Relaxed crystal structures

HfWO4 (P2/c), relaxed in r2SCAN+rVV10:
{"group": "P2/c", "cell": {"a": 4.868, "b": 5.709, "c": 5.051, "beta": 94.18}, "sites": [["Hf", "2f", 0.5, 0.6558, 0.25], ["W", "2e", 0, 0.12, 0.25], ["O", "4g", 0.2404, 0.8699, 0.4234], ["O", "4g", 0.2619, 0.369, 0.3987]]}

HfWO4 (C2/m), relaxed in r2SCAN+rVV10:
{"group": "C2/m", "cell": {"a": 9.109, "b": 6.11, "c": 4.916, "beta": 94.88}, "sites": [["W", "4g", 0, 0.1965, 0], ["Hf", "4i", 0.3066, 0, 0.5286], ["O", "8j", 0.1729, 0.2117, 0.2687], ["O", "4i", 0.1042, 0, 0.7586], ["O", "4i", 0.4532, 0, 0.2345]]}

Lu2WO6 (P2/c), relaxed in r2SCAN+rVV10:
{"group": "P2/c", "cell": {"a": 7.51, "b": 5.244, "c": 11.159, "beta": 104.84}, "sites": [["Lu", "2e", 0, 0.1835, 0.25], ["Lu", "2f", 0.5, 0.2394, 0.25], ["Lu", "4g", 0.2965, 0.3168, 0.9215], ["W", "4g", 0.221, 0.2439, 0.6131], ["O", "4g", 0.0131, 0.1417, 0.8868], ["O", "4g", 0.1315, 0.3469, 0.4492], ["O", "4g", 0.2106, 0.4822, 0.229], ["O", "4g", 0.2891, 0.0357, 0.7743], ["O", "4g", 0.3492, 0.0323, 0.0694], ["O", "4g", 0.4395, 0.4594, 0.6039]]}

Bi2WO6 (Pca21), relaxed in r2SCAN+rVV10:
{"group": "Pca2_1", "cell": {"a": 5.427, "b": 16.403, "c": 5.428}, "sites": [["Bi", "4a", 0.5205, 0.4224, 0.9761], ["Bi", "4a", 0.4822, 0.0775, 0.9837], ["W", "4a", 0.0063, 0.2498, -0.0026], ["O", "4a", 0.0554, 0.1399, 0.0753], ["O", "4a", 0.2587, 0.9992, 0.2634], ["O", "4a", 0.2402, 0.4995, 0.2537], ["O", "4a", 0.699, 0.2341, 0.2428], ["O", "4a", 0.2094, 0.2655, 0.3324], ["O", "4a", 0.5648, 0.3592, 0.5608]]}
